Relaxed crystal structures

BaSn2O3 (C2/c), relaxed in HSE06:
{"group": "C2/c", "cell": {"a": 5.72, "b": 10.842, "c": 8.128, "beta": 90.8}, "sites": [["Ba", "4e", 0, 0.0111, 0.25], ["Sn", "8f", 0.0086, 0.3236, 0.507], ["O", "4e", 0, 0.629, 0.25], ["O", "8f", 0.1344, 0.1421, 0.5181]]}

BaSnO3 (R-3), relaxed in HSE06:
{"group": "R-3", "cell": {"a": 5.674, "c": 17.337}, "sites": [["Ba", "6c", 0, 0, 0.1285], ["Sn", "6c", 0, 0, 0.3387], ["O", "18f", -0.0093, 0.4041, 0.0686]]}
